Relaxed point defects in HfSi2Cu2 (Cmcm)

Each is one defect in a periodic cell, named by the atoms that it adds and removes. Nearby atoms may have rearranged, and its site needn't be the most stable one. Unless it was free, the lattice is the bulk crystal's, which may come from another functional.

One interstitial H atom (Cu20HHf10Si20), relaxed in r2SCAN with the lattice free:
51
Lattice="7.3395 0 -3.6748 -9.1743 -10.6504 0.0001 -22.0182 -21.3008 -7.3493" pbc="T T T"
Hf -25.681 -28.734 -8.275
Si -23.846 -26.632 -8.274
Si -20.179 -26.631 -8.277
Si -22.007 -23.71 -8.277
Si -18.351 -23.715 -8.277
Cu -20.178 -22.177 -8.283
Cu -16.507 -22.208 -8.275
Cu -18.375 -20.414 -8.275
H -16.507 -20.392 -8.275
Cu -14.639 -20.414 -8.275
Hf -12.841 -18.085 -8.271
Si -25.682 -26.626 -6.438
Hf -23.844 -24.522 -6.437
Cu -21.999 -22.201 -6.442
Cu -18.355 -22.201 -6.433
Cu -20.177 -20.435 -6.437
Cu -16.506 -20.432 -6.403
Si -18.355 -18.88 -6.427
Si -14.663 -18.879 -6.424
Si -11.003 -18.91 -6.438
Si -12.836 -15.979 -6.437
Si -9.17 -15.979 -6.438
Hf -11.003 -13.877 -6.438
Hf -7.336 -13.872 -6.438
Cu -5.489 -11.552 -6.431
Cu -3.667 -9.785 -6.436
Cu -20.176 -22.177 -4.592
Cu -18.339 -20.423 -4.605
Hf -16.513 -18.085 -4.605
Hf -12.832 -18.085 -4.595
Si -14.672 -15.977 -4.6
Si -11.001 -15.981 -4.598
Si -12.829 -13.065 -4.598
Si -9.172 -13.059 -4.598
Si -5.498 -13.068 -4.6
Cu -7.335 -11.533 -4.6
Cu -3.661 -11.533 -4.6
Cu -5.498 -9.772 -4.6
Cu -1.831 -9.773 -4.595
Hf 0.01 -7.434 -4.604
Si 1.841 -5.331 -4.601
Si -12.837 -15.976 -2.762
Hf -10.999 -13.876 -2.757
Cu -5.507 -11.552 -2.769
Cu -9.168 -11.536 -2.763
Cu -7.329 -9.785 -2.765
Cu -3.664 -9.782 -2.797
Si -5.507 -8.229 -2.776
Si -1.815 -8.23 -2.773
Si 0.006 -5.328 -2.763
Hf 1.838 -3.225 -2.769
